Relaxed surfaces of Mo3B2 (P4/mbm)

Miller indices refer to the conventional cell with roughly a = 6.0 Å, c = 3.2 Å. A slab's termination, or an adsorbate's site, needn't be the most stable one. Unless it was free, the lattice is the bulk crystal's, which may come from another functional.

A (211) slab with C added as an adsorbate (B32CMo48), relaxed in RPBE with the first 45 atoms held:
81
Lattice="8.763 0 0 -4.1822 12.8745 0 0 0 22.8125" pbc="T T F"
Mo 8.716 0.041 6.18
B 6.178 5.912 6.815
B -0.28 12.325 6.811
Mo -0.294 5.566 6.914
Mo 2.047 12.047 6.902
B 2.689 2.824 6.97
Mo 6.707 3.623 7.04
B 4.975 9.234 6.978
Mo 0.192 10.023 7.044
B 4.082 10.752 7.089
Mo 4.161 4.587 7.188
Mo -2.346 11.049 7.176
B 7.063 1.268 7.272
Mo 0.346 2.406 7.306
B 1.802 4.307 7.264
Mo 2.638 8.889 7.311
B 0.58 7.667 7.42
Mo 4.741 1.684 7.474
Mo -1.727 8.133 7.492
Mo 2.318 0.727 7.919
Mo 4.6 7.169 7.962
Mo 2.111 6.311 8.633
Mo 4.376 12.729 8.72
B 6.198 0.31 8.797
B -0.273 6.753 8.792
B 5.051 3.527 8.932
B -1.43 9.962 8.932
Mo 0.212 4.363 9.111
Mo 6.442 5.415 9.113
Mo 2.497 10.748 9.064
Mo -0.039 11.825 9.103
Mo 2.661 3.222 9.263
Mo 4.963 9.653 9.265
B 4.097 5.131 9.355
B -2.387 11.576 9.361
B 0.659 1.963 9.526
Mo 7.09 2.393 9.522
B 2.954 8.376 9.493
Mo 0.605 8.811 9.549
Mo 4.586 1.48 10.15
Mo -1.897 7.933 10.162
Mo 2.084 0.602 10.764
B -0.265 1.038 10.82
Mo 4.362 7.02 10.79
B 2.03 7.45 10.787
B 7.354 4.275 10.951
Mo 0.03 6.178 11.037
B 0.897 10.729 10.973
Mo 2.316 12.644 11.039
Mo 5.01 4.007 11.198
Mo 2.478 5.047 11.178
Mo -1.437 10.459 11.252
Mo 4.775 11.524 11.263
B -0.07 12.355 11.344
B 6.405 5.881 11.372
B 2.959 2.667 11.51
B 5.264 9.108 11.56
Mo 2.898 9.547 11.608
Mo 0.577 3.098 11.683
Mo 6.857 2.249 12.344
Mo 0.38 8.625 12.399
Mo 4.423 1.324 12.805
Mo -2.066 7.651 12.836
B 2.115 1.751 12.892
Mo 0.063 0.527 13.002
B 0.89 5.075 13.034
Mo 2.359 6.959 12.993
Mo -1.473 4.807 13.114
B 4.397 8.179 13.051
Mo 0.842 11.395 13.155
Mo -1.722 12.277 13.244
B 6.517 0.201 13.338
Mo 4.747 5.796 13.28
B -0.001 6.546 13.327
B 3.193 11.501 13.281
Mo 2.983 3.849 13.389
B 5.271 3.504 13.501
Mo 5.285 10.263 13.457
B -1.041 9.982 13.728
Mo 2.426 9.322 14.16
C 0.428 9.691 14.284

A (211) slab with C added as an adsorbate (B32CMo48), relaxed in RPBE with the first 45 atoms held:
81
Lattice="8.763 0 0 -4.1822 12.8745 0 0 0 22.8125" pbc="T T F"
Mo 8.716 0.041 6.18
B 6.178 5.912 6.815
B -0.28 12.325 6.811
Mo -0.294 5.566 6.914
Mo 2.047 12.047 6.902
B 2.689 2.824 6.97
Mo 6.707 3.623 7.04
B 4.975 9.234 6.978
Mo 0.192 10.023 7.044
B 4.082 10.752 7.089
Mo 4.161 4.587 7.188
Mo -2.346 11.049 7.176
B 7.063 1.268 7.272
Mo 0.346 2.406 7.306
B 1.802 4.307 7.264
Mo 2.638 8.889 7.311
B 0.58 7.667 7.42
Mo 4.741 1.684 7.474
Mo -1.727 8.133 7.492
Mo 2.318 0.727 7.919
Mo 4.6 7.169 7.962
Mo 2.111 6.311 8.633
Mo 4.376 12.729 8.72
B 6.198 0.31 8.797
B -0.273 6.753 8.792
B 5.051 3.527 8.932
B -1.43 9.962 8.932
Mo 0.212 4.363 9.111
Mo 6.442 5.415 9.113
Mo 2.497 10.748 9.064
Mo -0.039 11.825 9.103
Mo 2.661 3.222 9.263
Mo 4.963 9.653 9.265
B 4.097 5.131 9.355
B -2.387 11.576 9.361
B 0.659 1.963 9.526
Mo 7.09 2.393 9.522
B 2.954 8.376 9.493
Mo 0.605 8.811 9.549
Mo 4.586 1.48 10.15
Mo -1.897 7.933 10.162
Mo 2.084 0.602 10.764
B -0.265 1.038 10.82
Mo 4.362 7.02 10.79
B 2.03 7.45 10.787
B 0.893 10.721 10.936
B -1.393 4.288 10.972
Mo 2.315 12.644 11.038
Mo 0.037 6.192 11.066
Mo 5.007 3.988 11.217
Mo -1.469 10.472 11.206
Mo 4.771 11.545 11.232
Mo 2.503 5.052 11.298
B 6.395 5.88 11.399
B -0.065 12.318 11.363
B 2.966 2.647 11.527
B 5.239 9.108 11.511
Mo 2.902 9.597 11.567
Mo 0.61 3.082 11.672
Mo 6.891 2.24 12.348
Mo 0.3 8.753 12.336
Mo 4.491 1.215 12.8
B 2.094 1.632 12.848
Mo -2.094 7.745 12.838
Mo 0.045 0.508 12.995
Mo 2.238 7.251 13.018
B 4.372 8.157 13.027
Mo -1.48 4.844 13.138
Mo 0.865 11.234 13.126
B 0.952 5.214 13.228
Mo 4.619 5.744 13.242
B 3.195 11.543 13.182
B 6.496 0.176 13.338
B -0.082 6.662 13.343
Mo -1.666 12.247 13.271
Mo 5.21 10.26 13.407
B 5.312 3.497 13.516
B -1.244 9.972 13.514
Mo 3.087 3.444 13.577
C 2.512 5.334 13.676
Mo 2.74 9.45 14.181

A (211) slab with O added as an adsorbate (B32Mo48O), relaxed in RPBE with the first 45 atoms held:
81
Lattice="8.763 0 0 -4.1822 12.8745 0 0 0 22.8125" pbc="T T F"
Mo 8.716 0.041 6.18
B 6.178 5.912 6.815
B -0.28 12.325 6.811
Mo -0.294 5.566 6.914
Mo 2.047 12.047 6.902
B 2.689 2.824 6.97
Mo 6.707 3.623 7.04
B 4.975 9.234 6.978
Mo 0.192 10.023 7.044
B 4.082 10.752 7.089
Mo 4.161 4.587 7.188
Mo -2.346 11.049 7.176
B 7.063 1.268 7.272
Mo 0.346 2.406 7.306
B 1.802 4.307 7.264
Mo 2.638 8.889 7.311
B 0.58 7.667 7.42
Mo 4.741 1.684 7.474
Mo -1.727 8.133 7.492
Mo 2.318 0.727 7.919
Mo 4.6 7.169 7.962
Mo 2.111 6.311 8.633
Mo 4.376 12.729 8.72
B 6.198 0.31 8.797
B -0.273 6.753 8.792
B 5.051 3.527 8.932
B -1.43 9.962 8.932
Mo 0.212 4.363 9.111
Mo 6.442 5.415 9.113
Mo 2.497 10.748 9.064
Mo -0.039 11.825 9.103
Mo 2.661 3.222 9.263
Mo 4.963 9.653 9.265
B 4.097 5.131 9.355
B -2.387 11.576 9.361
B 0.659 1.963 9.526
Mo 7.09 2.393 9.522
B 2.954 8.376 9.493
Mo 0.605 8.811 9.549
Mo 4.586 1.48 10.15
Mo -1.897 7.933 10.162
Mo 2.084 0.602 10.764
B -0.265 1.038 10.82
Mo 4.362 7.02 10.79
B 2.03 7.45 10.787
B 0.889 10.715 10.945
B 7.35 4.283 10.961
Mo 0.025 6.188 11.049
Mo 2.318 12.646 11.042
Mo 5.01 4.003 11.198
Mo 2.473 5.048 11.201
Mo -1.459 10.467 11.209
Mo 4.777 11.533 11.245
B 6.396 5.892 11.384
B -0.059 12.33 11.374
B 2.966 2.663 11.514
B 5.252 9.114 11.515
Mo 2.9 9.558 11.594
Mo 0.569 3.073 11.693
Mo 6.855 2.24 12.354
Mo 0.372 8.68 12.391
Mo 4.421 1.276 12.814
Mo -2.076 7.766 12.838
B 2.118 1.748 12.866
Mo 0.051 0.483 13.038
B 0.884 5.106 13.043
Mo 2.347 7.002 13.006
Mo -1.479 4.836 13.125
B 4.383 8.155 13.057
Mo 0.832 11.237 13.118
B 3.1 11.497 13.142
B 6.467 0.172 13.337
Mo 4.745 5.793 13.274
B -0.004 6.59 13.341
Mo -1.68 12.262 13.302
Mo 2.98 3.847 13.394
B 5.27 3.502 13.494
B -1.199 9.939 13.473
Mo 5.176 10.289 13.474
Mo 2.727 9.357 14.147
O -3.252 12.105 14.53

A (211) slab with O added as an adsorbate (B32Mo48O), relaxed in RPBE with the first 45 atoms held:
81
Lattice="8.763 0 0 -4.1822 12.8745 0 0 0 22.8125" pbc="T T F"
Mo 8.716 0.041 6.18
B 6.178 5.912 6.815
B -0.28 12.325 6.811
Mo -0.294 5.566 6.914
Mo 2.047 12.047 6.902
B 2.689 2.824 6.97
Mo 6.707 3.623 7.04
B 4.975 9.234 6.978
Mo 0.192 10.023 7.044
B 4.082 10.752 7.089
Mo 4.161 4.587 7.188
Mo -2.346 11.049 7.176
B 7.063 1.268 7.272
Mo 0.346 2.406 7.306
B 1.802 4.307 7.264
Mo 2.638 8.889 7.311
B 0.58 7.667 7.42
Mo 4.741 1.684 7.474
Mo -1.727 8.133 7.492
Mo 2.318 0.727 7.919
Mo 4.6 7.169 7.962
Mo 2.111 6.311 8.633
Mo 4.376 12.729 8.72
B 6.198 0.31 8.797
B -0.273 6.753 8.792
B 5.051 3.527 8.932
B -1.43 9.962 8.932
Mo 0.212 4.363 9.111
Mo 6.442 5.415 9.113
Mo 2.497 10.748 9.064
Mo -0.039 11.825 9.103
Mo 2.661 3.222 9.263
Mo 4.963 9.653 9.265
B 4.097 5.131 9.355
B -2.387 11.576 9.361
B 0.659 1.963 9.526
Mo 7.09 2.393 9.522
B 2.954 8.376 9.493
Mo 0.605 8.811 9.549
Mo 4.586 1.48 10.15
Mo -1.897 7.933 10.162
Mo 2.084 0.602 10.764
B -0.265 1.038 10.82
Mo 4.362 7.02 10.79
B 2.03 7.45 10.787
B 7.356 4.28 10.953
Mo 0.031 6.189 11.046
B 0.889 10.711 10.954
Mo 2.316 12.642 11.042
Mo 5.007 3.989 11.197
Mo 2.478 5.056 11.2
Mo -1.466 10.467 11.235
Mo 4.78 11.537 11.265
B 6.401 5.87 11.367
B -0.073 12.329 11.396
B 2.963 2.666 11.516
B 5.244 9.098 11.54
Mo 2.885 9.552 11.566
Mo 0.584 3.102 11.673
Mo 6.856 2.254 12.345
Mo 0.36 8.684 12.427
Mo 4.405 1.278 12.818
Mo -2.067 7.645 12.813
B 2.119 1.744 12.891
Mo 0.063 0.552 12.989
B 0.885 5.102 13.04
Mo 2.328 7.013 13.002
B 4.379 8.13 13.017
Mo -1.47 4.813 13.121
Mo 0.932 11.272 13.122
B 3.209 11.551 13.216
B 6.501 0.202 13.337
Mo 4.739 5.783 13.274
B -0.004 6.58 13.341
Mo -1.682 12.307 13.309
Mo 2.983 3.847 13.395
B 5.277 3.499 13.497
Mo 5.146 10.219 13.464
B -1.133 9.904 13.627
Mo 2.768 9.385 14.137
O -1.837 10.615 14.619

A (211) slab with O added as an adsorbate (B32Mo48O), relaxed in RPBE with the first 45 atoms held:
81
Lattice="8.763 0 0 -4.1822 12.8745 0 0 0 22.8125" pbc="T T F"
Mo 8.716 0.041 6.18
B 6.178 5.912 6.815
B -0.28 12.325 6.811
Mo -0.294 5.566 6.914
Mo 2.047 12.047 6.902
B 2.689 2.824 6.97
Mo 6.707 3.623 7.04
B 4.975 9.234 6.978
Mo 0.192 10.023 7.044
B 4.082 10.752 7.089
Mo 4.161 4.587 7.188
Mo -2.346 11.049 7.176
B 7.063 1.268 7.272
Mo 0.346 2.406 7.306
B 1.802 4.307 7.264
Mo 2.638 8.889 7.311
B 0.58 7.667 7.42
Mo 4.741 1.684 7.474
Mo -1.727 8.133 7.492
Mo 2.318 0.727 7.919
Mo 4.6 7.169 7.962
Mo 2.111 6.311 8.633
Mo 4.376 12.729 8.72
B 6.198 0.31 8.797
B -0.273 6.753 8.792
B 5.051 3.527 8.932
B -1.43 9.962 8.932
Mo 0.212 4.363 9.111
Mo 6.442 5.415 9.113
Mo 2.497 10.748 9.064
Mo -0.039 11.825 9.103
Mo 2.661 3.222 9.263
Mo 4.963 9.653 9.265
B 4.097 5.131 9.355
B -2.387 11.576 9.361
B 0.659 1.963 9.526
Mo 7.09 2.393 9.522
B 2.954 8.376 9.493
Mo 0.605 8.811 9.549
Mo 4.586 1.48 10.15
Mo -1.897 7.933 10.162
Mo 2.084 0.602 10.764
B -0.265 1.038 10.82
Mo 4.362 7.02 10.79
B 2.03 7.45 10.787
B 7.356 4.282 10.957
B 0.892 10.71 10.954
Mo 0.025 6.192 11.052
Mo 2.305 12.617 11.058
Mo 5.009 3.999 11.202
Mo 2.478 5.064 11.202
Mo -1.447 10.463 11.211
Mo 4.781 11.535 11.26
B 6.399 5.886 11.381
B -0.063 12.324 11.39
B 2.962 2.666 11.52
B 5.237 9.104 11.531
Mo 2.899 9.548 11.514
Mo 0.58 3.106 11.682
Mo 6.853 2.244 12.345
Mo 0.392 8.688 12.401
Mo 4.418 1.279 12.823
Mo -2.051 7.728 12.837
B 2.109 1.751 12.89
Mo 0.054 0.529 12.997
Mo 2.33 7.002 13.014
B 4.356 8.173 13.027
Mo -1.464 4.821 13.125
B 0.891 5.112 13.052
Mo 0.863 11.225 13.148
B 3.193 11.519 13.219
B 6.484 0.175 13.328
Mo 4.763 5.792 13.263
B -0.01 6.589 13.344
Mo -1.678 12.269 13.267
Mo 2.989 3.845 13.4
Mo 5.231 10.246 13.431
B 5.276 3.497 13.497
B -1.206 9.962 13.493
Mo 2.732 9.411 14.329
O 2.616 9.314 16.032
